Relaxed structures from a DFT study of SiF3I adsorbed on Si-terminated hexagonal MoSi2(10-11)

They can include metastable forms and reference structures, such as a clean host or a free molecule. Learned potentials proposed many of the starting structures, and made any amorphous part.

A slab (F3IMo18Si43), relaxed in rev-vdW-DF2 with the first 27 atoms held:
65
Lattice="10.3614 0 0 -1.1248 10.3002 0 0 0 25" pbc="T T F"
Si 4.466 0.665 6
Si 9.451 2.389 6.018
Si 7.545 4.098 6
Si 2.169 5.822 6.018
Si 0.262 7.532 6
Si 5.248 9.255 6.018
Si 1.502 1.751 6.596
Si 4.58 5.184 6.596
Si 7.659 8.617 6.596
Si 7.383 1.099 7.139
Mo 5.476 2.832 7.148
Si 0.1 4.532 7.139
Mo 8.555 6.265 7.148
Si 3.179 7.965 7.139
Mo 1.273 9.699 7.148
Mo 9.818 0.487 7.717
Mo 2.536 3.92 7.717
Mo 5.614 7.354 7.717
Si 3.408 1.566 8.296
Mo 8.417 3.292 8.287
Si 6.487 4.999 8.296
Mo 1.134 6.726 8.287
Si -0.796 8.433 8.296
Mo 4.213 10.159 8.287
Si 0.491 2.657 8.839
Si 3.57 6.09 8.839
Si 6.649 9.524 8.839
Si 1.391 0.373 9.374
Si 6.364 2.104 9.431
Si 4.47 3.806 9.374
Si 9.444 5.538 9.43
Si 7.549 7.24 9.373
Si 2.161 8.972 9.431
Si 8.768 1.482 10.085
Si 1.487 4.913 10.082
Si 4.565 8.348 10.086
Mo 2.343 2.558 10.478
Mo 5.42 5.992 10.477
Mo 8.5 9.426 10.478
Si 4.275 0.84 10.591
Si 7.354 4.274 10.589
Si 0.071 7.709 10.588
Mo 6.703 0.192 11.182
Mo 9.783 3.626 11.18
Mo 2.5 7.058 11.18
Mo 5.26 3.055 11.615
Mo 8.338 6.487 11.612
Mo 1.055 9.921 11.615
Si 0.315 1.28 11.833
Si 3.396 4.713 11.833
Si 6.477 8.147 11.834
Si 7.66 2.407 12.233
Si 0.378 5.842 12.225
Si 3.455 9.273 12.233
Si 8.777 0.019 12.831
Si 3.228 1.739 12.826
Si 1.492 3.451 12.826
Si 6.306 5.169 12.821
Si 4.575 6.886 12.829
Si 9.385 8.602 12.825
F 8.699 3.942 15.385
F 0.289 5.596 15.541
Si 9.301 5.135 16.238
I 7.758 6.963 16.413
F 9.673 4.563 17.666

A slab (F3IMo18Si43), relaxed in rev-vdW-DF2 with the first 27 atoms held:
65
Lattice="10.3614 0 0 -1.1248 10.3002 0 0 0 25" pbc="T T F"
Si 4.466 0.665 6
Si 9.451 2.389 6.018
Si 7.545 4.098 6
Si 2.169 5.822 6.018
Si 0.262 7.532 6
Si 5.248 9.255 6.018
Si 1.502 1.751 6.596
Si 4.58 5.184 6.596
Si 7.659 8.617 6.596
Si 7.383 1.099 7.139
Mo 5.476 2.832 7.148
Si 0.1 4.532 7.139
Mo 8.555 6.265 7.148
Si 3.179 7.965 7.139
Mo 1.273 9.699 7.148
Mo 9.818 0.487 7.717
Mo 2.536 3.92 7.717
Mo 5.614 7.354 7.717
Si 3.408 1.566 8.296
Mo 8.417 3.292 8.287
Si 6.487 4.999 8.296
Mo 1.134 6.726 8.287
Si -0.796 8.433 8.296
Mo 4.213 10.159 8.287
Si 0.491 2.657 8.839
Si 3.57 6.09 8.839
Si 6.649 9.524 8.839
Si 1.391 0.373 9.374
Si 6.365 2.104 9.431
Si 4.471 3.806 9.373
Si 9.443 5.54 9.429
Si 7.549 7.24 9.374
Si 2.16 8.971 9.431
Si 8.769 1.479 10.082
Si 1.486 4.915 10.084
Si 4.565 8.348 10.086
Mo 2.343 2.559 10.477
Mo 5.422 5.992 10.478
Mo 8.5 9.424 10.477
Si 4.274 0.841 10.591
Si 7.353 4.274 10.591
Si 0.07 7.706 10.593
Mo 6.703 0.191 11.181
Mo 9.783 3.625 11.168
Mo 2.5 7.058 11.181
Mo 5.259 3.055 11.613
Mo 8.339 6.486 11.616
Mo 1.055 9.922 11.616
Si 0.317 1.284 11.837
Si 3.396 4.713 11.83
Si 6.477 8.147 11.835
Si 7.66 2.404 12.226
Si 0.377 5.832 12.233
Si 3.454 9.275 12.233
Si 8.778 0.022 12.823
Si 3.225 1.74 12.829
Si 1.489 3.455 12.828
Si 6.296 5.17 12.825
Si 4.57 6.888 12.827
Si 9.382 8.607 12.828
I 8.658 3.793 15.661
F 0.465 1.279 15.822
F 8.432 0.568 16.407
Si 9.502 1.725 16.566
F 9.835 1.876 18.106

A slab (F3IMo18Si43), relaxed in rev-vdW-DF2 with the first 27 atoms held:
65
Lattice="10.3614 0 0 -1.1248 10.3002 0 0 0 25" pbc="T T F"
Si 4.466 0.665 6
Si 9.451 2.389 6.018
Si 7.545 4.098 6
Si 2.169 5.822 6.018
Si 0.262 7.532 6
Si 5.248 9.255 6.018
Si 1.502 1.751 6.596
Si 4.58 5.184 6.596
Si 7.659 8.617 6.596
Si 7.383 1.099 7.139
Mo 5.476 2.832 7.148
Si 0.1 4.532 7.139
Mo 8.555 6.265 7.148
Si 3.179 7.965 7.139
Mo 1.273 9.699 7.148
Mo 9.818 0.487 7.717
Mo 2.536 3.92 7.717
Mo 5.614 7.354 7.717
Si 3.408 1.566 8.296
Mo 8.417 3.292 8.287
Si 6.487 4.999 8.296
Mo 1.134 6.726 8.287
Si -0.796 8.433 8.296
Mo 4.213 10.159 8.287
Si 0.491 2.657 8.839
Si 3.57 6.09 8.839
Si 6.649 9.524 8.839
Si 1.391 0.373 9.375
Si 6.364 2.105 9.431
Si 4.47 3.806 9.375
Si 9.444 5.538 9.43
Si 7.549 7.239 9.372
Si 2.161 8.973 9.43
Si 8.769 1.482 10.086
Si 1.488 4.911 10.08
Si 4.566 8.348 10.084
Mo 2.343 2.556 10.477
Mo 5.42 5.992 10.48
Mo 8.501 9.426 10.478
Si 4.275 0.839 10.592
Si 7.354 4.275 10.59
Si 0.069 7.71 10.587
Mo 6.704 0.191 11.183
Mo 9.785 3.626 11.183
Mo 2.498 7.058 11.172
Mo 5.26 3.054 11.616
Mo 8.337 6.489 11.611
Mo 1.056 9.919 11.616
Si 0.32 1.28 11.835
Si 3.394 4.716 11.839
Si 6.473 8.146 11.831
Si 7.66 2.408 12.234
Si 0.377 5.844 12.221
Si 3.455 9.267 12.232
Si 8.777 0.019 12.829
Si 3.229 1.734 12.825
Si 1.503 3.452 12.822
Si 6.31 5.172 12.828
Si 4.566 6.884 12.831
Si 9.379 8.6 12.826
F 8.966 4.089 15.322
I 0.978 6.369 15.79
Si -0.287 4.412 16.406
F 0.654 3.146 16.537
F 9.351 4.635 17.795

A slab (F3IMo18Si43), relaxed in rev-vdW-DF2 with the first 27 atoms held:
65
Lattice="10.3614 0 0 -1.1248 10.3002 0 0 0 25" pbc="T T F"
Si 4.466 0.665 6
Si 9.451 2.389 6.018
Si 7.545 4.098 6
Si 2.169 5.822 6.018
Si 0.262 7.532 6
Si 5.248 9.255 6.018
Si 1.502 1.751 6.596
Si 4.58 5.184 6.596
Si 7.659 8.617 6.596
Si 7.383 1.099 7.139
Mo 5.476 2.832 7.148
Si 0.1 4.532 7.139
Mo 8.555 6.265 7.148
Si 3.179 7.965 7.139
Mo 1.273 9.699 7.148
Mo 9.818 0.487 7.717
Mo 2.536 3.92 7.717
Mo 5.614 7.354 7.717
Si 3.408 1.566 8.296
Mo 8.417 3.292 8.287
Si 6.487 4.999 8.296
Mo 1.134 6.726 8.287
Si -0.796 8.433 8.296
Mo 4.213 10.159 8.287
Si 0.491 2.657 8.839
Si 3.57 6.09 8.839
Si 6.649 9.524 8.839
Si 1.392 0.372 9.373
Si 6.365 2.107 9.429
Si 4.47 3.806 9.375
Si 9.443 5.538 9.431
Si 7.549 7.24 9.374
Si 2.161 8.971 9.431
Si 8.769 1.482 10.084
Si 1.486 4.915 10.086
Si 4.566 8.345 10.082
Mo 2.344 2.558 10.478
Mo 5.421 5.991 10.477
Mo 8.501 9.426 10.477
Si 4.274 0.841 10.59
Si 7.353 4.273 10.593
Si 0.07 7.708 10.591
Mo 6.704 0.191 11.168
Mo 9.783 3.625 11.181
Mo 2.499 7.058 11.181
Mo 5.26 3.053 11.616
Mo 8.337 6.489 11.616
Mo 1.055 9.921 11.613
Si 0.318 1.28 11.83
Si 3.398 4.714 11.834
Si 6.475 8.151 11.837
Si 7.659 2.399 12.233
Si 0.375 5.841 12.233
Si 3.456 9.271 12.225
Si 8.772 0.021 12.828
Si 3.217 1.736 12.825
Si 1.491 3.454 12.827
Si 6.304 5.173 12.828
Si 4.574 6.888 12.822
Si 9.383 8.607 12.829
I 5.575 0.306 15.665
F 6.64 8.109 15.817
F 4.253 7.381 16.418
Si 5.316 8.546 16.568
F 5.657 8.702 18.105

A slab (F3IMo18Si43), relaxed in rev-vdW-DF2 with the first 27 atoms held:
65
Lattice="10.3614 0 0 -1.1248 10.3002 0 0 0 25" pbc="T T F"
Si 4.466 0.665 6
Si 9.451 2.389 6.018
Si 7.545 4.098 6
Si 2.169 5.822 6.018
Si 0.262 7.532 6
Si 5.248 9.255 6.018
Si 1.502 1.751 6.596
Si 4.58 5.184 6.596
Si 7.659 8.617 6.596
Si 7.383 1.099 7.139
Mo 5.476 2.832 7.148
Si 0.1 4.532 7.139
Mo 8.555 6.265 7.148
Si 3.179 7.965 7.139
Mo 1.273 9.699 7.148
Mo 9.818 0.487 7.717
Mo 2.536 3.92 7.717
Mo 5.614 7.354 7.717
Si 3.408 1.566 8.296
Mo 8.417 3.292 8.287
Si 6.487 4.999 8.296
Mo 1.134 6.726 8.287
Si -0.796 8.433 8.296
Mo 4.213 10.159 8.287
Si 0.491 2.657 8.839
Si 3.57 6.09 8.839
Si 6.649 9.524 8.839
Si 1.391 0.373 9.375
Si 6.364 2.105 9.431
Si 4.47 3.806 9.374
Si 9.444 5.538 9.431
Si 7.55 7.239 9.373
Si 2.161 8.973 9.429
Si 8.768 1.481 10.086
Si 1.487 4.912 10.082
Si 4.565 8.348 10.084
Mo 2.342 2.557 10.477
Mo 5.422 5.993 10.477
Mo 8.501 9.425 10.478
Si 4.274 0.839 10.593
Si 7.352 4.274 10.591
Si 0.07 7.708 10.591
Mo 6.704 0.191 11.181
Mo 9.782 3.625 11.181
Mo 2.5 7.058 11.168
Mo 5.258 3.055 11.616
Mo 8.338 6.488 11.613
Mo 1.057 9.92 11.616
Si 0.319 1.28 11.835
Si 3.396 4.718 11.837
Si 6.475 8.147 11.83
Si 7.657 2.408 12.233
Si 0.377 5.837 12.226
Si 3.456 9.266 12.233
Si 8.774 0.021 12.827
Si 3.225 1.74 12.828
Si 1.495 3.455 12.823
Si 6.304 5.174 12.829
Si 4.568 6.888 12.828
Si 9.374 8.603 12.825
I 1.373 7.191 15.665
F 3.542 4.676 15.804
F 1.159 3.973 16.445
Si 2.234 5.13 16.572
F 2.599 5.294 18.102
